Relaxed structures from a DFT study of these cases:
- Mo in place of one Al atom in the top plane of the Al/Ir-terminated IrAl(110) surface
- Mo in place of one Al atom 2.2 Å below the Al/Ir-terminated IrAl(110) surface
- Mo in place of one Al atom 4.4 Å below the Al/Ir-terminated IrAl(110) surface

They can include metastable forms, forms that only their symmetry keeps from distorting, and reference structures, such as a clean host or a free molecule. Many lattices were held, and may come from another functional. Learned potentials proposed many of the starting structures, and made any amorphous part.

A slab (23 Al, 24 Ir and 1 Mo atoms), relaxed in rev-vdW-DF2 with the first 16 atoms held:
48
Lattice="7.3646 0 0 -2.4549 6.9434 0 0 0 24.1" pbc="T T F"
Al 3.682 0 5.5
Ir 6.137 0.868 5.5
Al 1.227 1.736 5.5
Ir 3.682 2.604 5.5
Al -1.227 3.472 5.5
Ir 1.227 4.34 5.5
Al 3.682 5.207 5.5
Ir -1.227 6.075 5.5
Al 0 0 7.626
Ir 2.455 0.868 7.626
Al 4.91 1.736 7.626
Ir 0 2.604 7.626
Al 2.455 3.472 7.626
Ir 4.91 4.34 7.626
Al 0 5.207 7.626
Ir 2.455 6.075 7.626
Al 1.229 1.738 9.737
Al -1.228 3.471 9.735
Al 3.68 5.205 9.737
Al 1.227 6.943 9.735
Ir 6.142 0.864 9.76
Ir 3.683 2.603 9.751
Ir 1.226 4.34 9.751
Ir -1.232 6.078 9.76
Al 0 0 11.907
Ir 2.463 0.877 11.864
Al 4.918 1.729 11.875
Ir 0.006 2.614 11.864
Al 2.455 3.471 11.899
Ir 4.904 4.329 11.864
Al -0.008 5.213 11.875
Ir 2.447 6.066 11.864
Al 3.683 0 14.026
Ir 6.117 0.883 13.958
Al 1.21 1.71 14.039
Ir 3.677 2.608 13.993
Al -1.227 3.472 14.025
Ir 1.234 4.336 13.993
Al 3.701 5.234 14.039
Ir -1.205 6.061 13.958
Ir 2.464 0.852 16.044
Ir -0.017 2.607 16.043
Ir 4.929 4.338 16.043
Ir 2.448 6.092 16.043
Mo 2.456 3.473 16.2
Al 0.001 0 16.26
Al 4.891 1.751 16.408
Al 0.021 5.194 16.408

A slab (23 Al, 24 Ir and 1 Mo atoms), relaxed in rev-vdW-DF2 with the first 16 atoms held:
48
Lattice="7.3646 0 0 -2.4549 6.9434 0 0 0 24.1" pbc="T T F"
Al 3.682 0 5.5
Ir 6.137 0.868 5.5
Al 1.227 1.736 5.5
Ir 3.682 2.604 5.5
Al -1.227 3.472 5.5
Ir 1.227 4.34 5.5
Al 3.682 5.207 5.5
Ir -1.227 6.075 5.5
Al 0 0 7.626
Ir 2.455 0.868 7.626
Al 4.91 1.736 7.626
Ir 0 2.604 7.626
Al 2.455 3.472 7.626
Ir 4.91 4.34 7.626
Al 0 5.207 7.626
Ir 2.455 6.075 7.626
Al 3.682 -0.001 9.74
Al 1.232 1.732 9.735
Al -1.228 3.471 9.736
Al 3.678 5.21 9.735
Ir 6.138 0.871 9.757
Ir 3.685 2.605 9.757
Ir 1.224 4.338 9.757
Ir -1.228 6.072 9.757
Al 0 0 11.884
Ir 2.454 0.868 11.869
Al 4.912 1.738 11.898
Ir 0.001 2.603 11.866
Al 2.455 3.471 11.884
Ir 4.909 4.34 11.866
Al -0.002 5.205 11.897
Ir 2.456 6.075 11.868
Ir 6.142 0.865 13.965
Al 1.221 1.742 14.044
Ir 3.679 2.607 13.966
Ir 1.233 4.337 13.965
Al 3.69 5.203 14.044
Ir -1.231 6.079 13.965
Al 3.683 0.001 14.061
Mo -1.226 3.472 14.221
Ir 2.424 0.891 16.045
Ir 2.487 6.054 16.045
Ir 0.04 2.577 16.14
Ir 4.871 4.369 16.139
Al 0.001 0.001 16.409
Al 4.883 1.698 16.358
Al 2.456 3.473 16.409
Al 0.029 5.247 16.358

A slab (23 Al, 24 Ir and 1 Mo atoms), relaxed in rev-vdW-DF2 with the first 16 atoms held:
48
Lattice="7.3646 0 0 -2.4549 6.9434 0 0 0 24.1" pbc="T T F"
Al 3.682 0 5.5
Ir 6.137 0.868 5.5
Al 1.227 1.736 5.5
Ir 3.682 2.604 5.5
Al -1.227 3.472 5.5
Ir 1.227 4.34 5.5
Al 3.682 5.207 5.5
Ir -1.227 6.075 5.5
Al 0 0 7.626
Ir 2.455 0.868 7.626
Al 4.91 1.736 7.626
Ir 0 2.604 7.626
Al 2.455 3.472 7.626
Ir 4.91 4.34 7.626
Al 0 5.207 7.626
Ir 2.455 6.075 7.626
Al 3.682 0 9.734
Al 1.232 1.741 9.74
Al -1.227 3.471 9.734
Al 3.679 5.202 9.739
Ir 6.134 0.871 9.762
Ir 3.685 2.602 9.769
Ir 1.225 4.342 9.769
Ir -1.224 6.073 9.762
Ir 2.475 0.876 11.884
Al 4.922 1.729 11.919
Ir 0.002 2.625 11.884
Al 2.456 3.473 11.922
Ir 4.91 4.321 11.884
Al -0.009 5.216 11.919
Ir 2.437 6.069 11.884
Mo 0.001 0.001 11.987
Ir 6.121 0.883 14.03
Ir 3.692 2.601 13.98
Ir 1.223 4.347 13.98
Ir -1.206 6.064 14.03
Al 3.685 0.002 14.105
Al 1.243 1.756 14.112
Al -1.225 3.474 14.105
Al 3.672 5.191 14.112
Ir 2.464 0.866 16.094
Ir -0.004 2.61 16.093
Ir 4.921 4.342 16.093
Ir 2.455 6.085 16.093
Al 0.004 0.004 16.377
Al 4.885 1.76 16.42
Al 2.459 3.475 16.364
Al 0.033 5.191 16.42
